Relaxed point defects in Mg2SSe (R-3m)

Each is one defect in a periodic cell, named by the atoms that it adds and removes. Nearby atoms may have rearranged, and its site needn't be the most stable one. Unless it was free, the lattice is the bulk crystal's, which may come from another functional.

P in place of one S atom (Mg24PS11Se12, charge +3), loosely relaxed in r2SCAN+rVV10:
48
Lattice="-7.5278 2.1731 -6.149 -1.882 -7.6058 -6.149 -9.4098 1.0865 6.149" pbc="T T T"
Se -9.428 -3.326 -9.29
Mg -9.396 -5.446 -7.622
Mg -5.668 -5.437 -7.564
Mg -11.331 -2.235 -7.614
Mg -7.545 -2.241 -7.637
S -9.371 -1.111 -6.165
S -15.084 -4.403 -6.054
S -11.308 -4.386 -6.106
S -7.595 -4.402 -6.08
S -13.138 -1.088 -6.134
S -5.736 -1.082 -6.135
S -3.873 -4.264 -6.048
Mg -7.436 -6.63 -4.756
Mg -13.126 -3.21 -4.684
Mg -9.465 -3.246 -4.685
Mg -11.235 0.028 -4.719
Mg -5.749 -3.286 -4.635
Mg -3.954 -6.389 -4.539
Mg -16.758 -3.164 -4.523
Mg -7.531 -0.229 -4.52
Se -9.336 1.122 -3.154
Se -3.843 -2.225 -3.086
Se -11.274 -2.08 -3.119
Se -13.116 1.073 -3.095
Se -5.623 1.072 -3.12
Se -5.788 -5.457 -3.009
Se -7.582 -2.279 -3.012
Se -14.968 -2.212 -2.988
Se -13.027 -5.543 -2.912
Se -9.534 -5.504 -2.867
Mg -1.985 -1.361 -1.589
Mg -5.659 -1.118 -1.48
Mg -9.337 -0.996 -1.485
Mg -14.952 1.939 -1.55
Mg -11.277 2.154 -1.451
P -11.286 -5.899 -1.393
Mg -13.221 -1.02 -1.447
Mg -7.52 -4.359 -1.327
Mg -11.291 -3.55 -1.184
S -11.304 -0.03 0.001
S -7.474 0.01 0.005
S -3.636 -0.016 -0.027
S -9.307 -3.215 0.106
Mg -13.272 0.968 1.422
Mg -9.399 0.973 1.385
Mg -7.457 -2.175 1.494
Mg -11.305 -2.155 1.589
Se -9.39 -1.179 3.033

P in place of one S atom (Mg24PS11Se12, atomic moments summing to 0.5 μB), relaxed in r2SCAN+rVV10:
48
Lattice="-7.5278 2.1731 -6.149 -1.882 -7.6058 -6.149 -9.4098 1.0865 6.149" pbc="T T T"
Se -9.407 -3.275 -9.266
Mg -9.405 -5.434 -7.646
Mg -5.656 -5.43 -7.643
Mg -11.294 -2.186 -7.64
Mg -7.527 -2.19 -7.643
S -14.991 -4.354 -6.151
S -11.282 -4.361 -6.155
S -7.539 -4.357 -6.156
S -9.432 -1.145 -6.16
Mg -7.541 -6.522 -4.67
Mg -3.812 -6.491 -4.723
Mg -13.159 -3.263 -4.67
Mg -9.415 -3.276 -4.671
Mg -5.643 -3.262 -4.682
Mg -16.881 -3.23 -4.727
Mg -7.524 -0.063 -4.722
Mg -11.293 -0.005 -4.685
Se -5.651 -5.43 -3.082
Se -15.047 -2.173 -3.082
Se -11.29 -2.165 -3.079
Se -7.524 -2.186 -3.082
Se -3.764 -2.178 -3.08
Se -13.162 1.078 -3.079
Se -9.395 1.091 -3.117
Se -5.655 1.091 -3.118
Se -13.159 -5.443 -3.043
Se -9.418 -5.442 -3.045
Mg -7.52 -4.347 -1.477
Mg -13.17 -1.089 -1.479
Mg -9.398 -1.076 -1.491
Mg -5.654 -1.089 -1.492
Mg -11.273 2.171 -1.49
Mg -11.29 -4.289 -1.438
Mg -1.933 -1.121 -1.433
Mg -15.002 2.14 -1.438
S -5.643 -3.263 -0.006
S -13.191 -3.227 -0.006
S -9.38 -3.207 -0.002
S -15.032 -0.038 -0.006
S -11.275 0.005 -0.005
S -7.531 0.01 -0.007
S -3.823 0.003 -0.011
Mg -11.286 -2.162 1.481
Mg -7.52 -2.164 1.48
Mg -13.157 1.079 1.482
Mg -9.409 1.083 1.484
Se -9.408 -1.076 3.105
P -9.407 1.084 6.143

P in place of one S atom (Mg24PS11Se12, charge +2, atomic moments summing to 0.5 μB), loosely relaxed in r2SCAN+rVV10:
48
Lattice="-7.5278 2.1731 -6.149 -1.882 -7.6058 -6.149 -9.4098 1.0865 6.149" pbc="T T T"
Se -9.438 -3.294 -9.283
Mg -9.415 -5.435 -7.632
Mg -5.683 -5.427 -7.648
Mg -11.32 -2.184 -7.64
Mg -7.542 -2.208 -7.649
S -9.363 -1.028 -6.2
S -15.003 -4.376 -6.101
S -7.596 -4.386 -6.089
S -11.252 -4.35 -6.108
S -3.838 -4.305 -6.104
S -5.649 -1.169 -6.103
S -13.156 -1.077 -6.144
Mg -7.433 -6.614 -4.76
Mg -9.445 -3.13 -4.76
Mg -13.159 -3.254 -4.674
Mg -11.25 0.024 -4.737
Mg -3.906 -6.399 -4.605
Mg -5.703 -3.293 -4.644
Mg -16.813 -3.185 -4.621
Mg -7.498 -0.181 -4.603
Se -9.356 1.12 -3.177
Se -13.192 -5.418 -3.05
Se -3.82 -2.205 -3.091
Se -11.281 -2.102 -3.12
Se -13.108 1.062 -3.12
Se -5.69 1.081 -3.134
Se -5.77 -5.442 -3.036
Se -7.597 -2.277 -3.037
Se -15.027 -2.157 -3.033
Se -9.665 -5.579 -2.602
Mg -1.974 -1.142 -1.621
Mg -13.168 -1.081 -1.455
Mg -5.671 -1.105 -1.491
Mg -9.396 -1.042 -1.467
Mg -11.249 2.164 -1.466
Mg -7.547 -4.357 -1.35
Mg -11.452 -3.97 -1.44
Mg -14.821 1.843 -1.446
P -10.918 -6.299 -0.638
S -9.407 -3.194 0.047
S -11.282 0.007 -0.01
S -7.51 0.039 0.041
S -3.69 0.011 -0.049
Mg -11.294 -2.159 1.509
Mg -7.515 -2.162 1.474
Mg -13.163 1.078 1.509
Mg -9.459 1.059 1.499
Se -9.407 -1.113 3.093

P in place of one S atom (Mg50PS24Se25, charge -1), relaxed in r2SCAN+rVV10:
100
Lattice="-9.4098 -5.4327 6.149 0 10.8655 6.149 -9.4098 5.4327 -6.149" pbc="T T T"
Se -11.311 4.335 -3.033
Se -7.51 4.337 -3.036
Se -9.409 7.626 -3.035
Mg -15.065 2.168 -1.476
Mg -11.29 2.171 -1.472
Mg -7.529 2.174 -1.474
Mg -3.754 2.168 -1.475
Mg -13.174 5.435 -1.472
Mg -9.409 5.433 -1.485
Mg -5.646 5.434 -1.473
Mg -11.292 8.691 -1.474
Mg -7.527 8.692 -1.474
Mg -9.41 11.963 -1.476
S -15.013 0 -0.001
S -11.282 -0.001 0.001
S -7.537 0.001 -0.001
S -3.807 0 0.002
P 0 0 0
S -13.177 3.258 0.006
S -9.409 3.263 0.014
S -5.643 3.257 0.007
S -1.901 3.294 0
S -11.288 6.518 0.014
S -7.53 6.518 0.014
S -3.768 6.527 0
S -9.41 9.783 0.007
S -5.641 9.772 0
S -11.313 13.002 0.002
S -7.508 13.005 0.001
Mg -16.991 1.055 1.444
Mg -1.828 1.054 1.446
Mg -9.411 14.188 1.446
Mg -13.179 1.085 1.478
Mg -9.41 1.076 1.484
Mg -5.641 1.085 1.479
Mg -15.059 4.342 1.478
Mg -11.297 4.343 1.481
Mg -7.522 4.344 1.48
Mg -3.759 4.341 1.478
Mg -13.182 7.611 1.484
Mg -9.409 7.612 1.48
Mg -5.636 7.611 1.484
Mg -11.29 10.87 1.479
Mg -7.53 10.872 1.478
Se -13.174 -1.087 3.075
Se -9.409 -1.102 3.08
Se -5.644 -1.088 3.075
Se -15.068 2.166 3.068
Se -11.295 2.167 3.075
Se -7.525 2.169 3.075
Se -3.752 2.165 3.069
Se -16.938 5.433 3.074
Se -13.181 5.433 3.075
Se -9.409 5.433 3.075
Se -5.638 5.433 3.074
Se -1.881 5.433 3.075
Se -15.067 8.7 3.081
Se -11.295 8.697 3.075
Se -7.524 8.699 3.074
Se -3.751 8.7 3.081
Se -13.175 11.954 3.075
Se -9.41 11.967 3.069
Se -5.645 11.952 3.075
Mg -9.408 -3.323 4.704
Mg -11.29 -0.006 4.672
Mg -7.529 -0.005 4.67
Mg -13.183 3.255 4.665
Mg -9.41 3.254 4.669
Mg -5.637 3.255 4.665
Mg -15.06 6.524 4.672
Mg -11.297 6.522 4.669
Mg -7.522 6.523 4.669
Mg -3.76 6.524 4.672
Mg -16.991 9.812 4.704
Mg -13.178 9.78 4.67
Mg -9.41 9.789 4.665
Mg -5.64 9.78 4.672
Mg -1.828 9.81 4.706
S -7.506 -2.136 6.147
S -9.409 1.083 6.142
S -5.643 1.095 6.15
S -11.289 4.348 6.136
S -7.531 4.348 6.136
S -3.767 4.338 6.148
S -13.176 7.608 6.142
S -9.41 7.603 6.136
S -5.643 7.608 6.143
Mg -9.409 -1.097 7.625
Mg -11.292 2.174 7.623
Mg -7.527 2.175 7.624
Mg -13.173 5.432 7.623
Mg -9.41 5.433 7.634
Mg -5.645 5.431 7.622
Mg -15.065 8.698 7.625
Mg -11.291 8.692 7.623
Mg -7.529 8.694 7.622
Mg -3.754 8.698 7.625
Se -9.41 3.24 9.185
Se -11.309 6.529 9.186
Se -7.508 6.531 9.182
